Relaxed surfaces of CoAlW6Ta2 (Cmmm)

Miller indices refer to the conventional cell with roughly a = 3.2 Å, b = 22.1 Å, c = 4.5 Å. A slab's termination, or an adsorbate's site, needn't be the most stable one. Unless it was free, the lattice is the bulk crystal's, which may come from another functional.

A (010) slab with Al8 beyond the crystal's formula (Al12Co4Ta8W24), relaxed in r2SCAN:
48
Lattice="6.3668 0 0 0 8.8692 0 0 0 25.9631" pbc="T T F"
Al 3.183 0 7.281
Al 3.183 4.435 7.281
Al 1.394 2.217 7.43
Al 4.972 2.217 7.43
Al 1.394 6.652 7.43
Al 4.972 6.652 7.43
Co 6.365 0 7.495
Co 6.365 4.435 7.495
Ta 1.573 0 9.54
Ta 4.792 0 9.538
Ta 1.573 4.435 9.54
Ta 4.792 4.435 9.538
W 3.183 2.217 9.56
W 3.183 6.652 9.56
W 6.366 2.217 9.681
W 6.366 6.652 9.681
W 1.599 2.217 11.836
W 4.767 2.217 11.832
W 1.599 6.652 11.836
W 4.767 6.652 11.832
W 0.002 0 11.895
W 3.181 0 11.873
W 0.002 4.435 11.895
W 3.181 4.435 11.873
W 1.594 0 14.09
W 4.773 0 14.068
W 0.008 2.217 14.132
W 3.176 2.217 14.128
W 1.594 4.435 14.09
W 4.773 4.435 14.068
W 0.008 6.652 14.132
W 3.176 6.652 14.128
W 4.776 2.217 16.282
W 4.776 6.652 16.282
Ta 3.202 0 16.423
Ta 6.35 0 16.425
W 1.592 2.217 16.403
Ta 3.202 4.435 16.423
Ta 6.35 4.435 16.425
W 1.592 6.652 16.403
Co 4.777 0 18.468
Al 3.381 2.217 18.533
Al 6.17 2.217 18.533
Co 4.777 4.435 18.468
Al 3.381 6.652 18.533
Al 6.17 6.652 18.533
Al 1.592 0 18.682
Al 1.592 4.435 18.682

A (010) slab with Al6Co2 beyond the crystal's formula (Al10Co6Ta8W24), relaxed in r2SCAN:
48
Lattice="6.3668 0 0 0 8.8692 0 0 0 25.9631" pbc="T T F"
Al 3.181 4.435 7.264
Al 1.499 2.107 7.448
Al 4.867 2.107 7.448
Al 1.499 6.762 7.448
Al 4.867 6.762 7.448
Co 0 0 7.487
Co 3.182 0 7.497
Co 0.002 4.435 7.489
Ta 1.592 0 9.513
Ta 4.774 0 9.511
Ta 1.577 4.435 9.526
Ta 4.789 4.435 9.522
W 3.183 2.232 9.619
W 3.183 6.637 9.619
W 0 2.22 9.67
W 0 6.649 9.67
W 1.596 2.217 11.831
W 4.771 2.217 11.829
W 1.596 6.652 11.831
W 4.771 6.652 11.829
W 0.002 0 11.888
W 3.182 0 11.877
W 0 4.435 11.888
W 3.183 4.435 11.882
W 1.592 0 14.078
W 4.775 0 14.072
W 0.005 2.218 14.131
W 3.179 2.218 14.128
W 1.593 4.435 14.083
W 4.774 4.435 14.071
W 0.005 6.652 14.131
W 3.179 6.651 14.128
W 1.592 2.203 16.341
W 4.776 2.214 16.29
W 1.592 6.666 16.341
W 4.776 6.655 16.29
Ta 3.198 0 16.434
Ta 6.353 0 16.438
Ta 0.001 4.435 16.449
Ta 3.183 4.435 16.447
Co 4.772 0 18.471
Al 3.276 2.328 18.512
Al 6.275 2.327 18.512
Co 1.594 4.435 18.463
Co 4.774 4.435 18.473
Al 3.276 6.542 18.512
Al 6.275 6.542 18.512
Al 1.595 0 18.696

A (010) slab with Al2 beyond the crystal's formula (Al4Co2Ta4W12), relaxed in r2SCAN:
22
Lattice="3.1834 0 0 0 8.8692 0 0 0 25.9631" pbc="T T F"
Al 1.592 1.889 7.491
Al 1.592 6.98 7.491
Co 0 0 7.579
Ta 1.592 4.435 9.482
Ta 1.592 0 9.608
W 0 2.228 9.63
W 0 6.641 9.63
W 1.592 2.223 11.836
W 1.592 6.647 11.836
W 0 0 11.913
W 0 4.435 11.854
W 1.592 0 14.108
W 0 2.212 14.126
W 1.592 4.435 14.05
W 0 6.657 14.126
W 1.592 2.207 16.333
W 1.592 6.662 16.333
Ta 0 4.435 16.355
Ta 0 0 16.481
Co 1.592 4.435 18.384
Al 0 2.545 18.472
Al 0 6.324 18.472
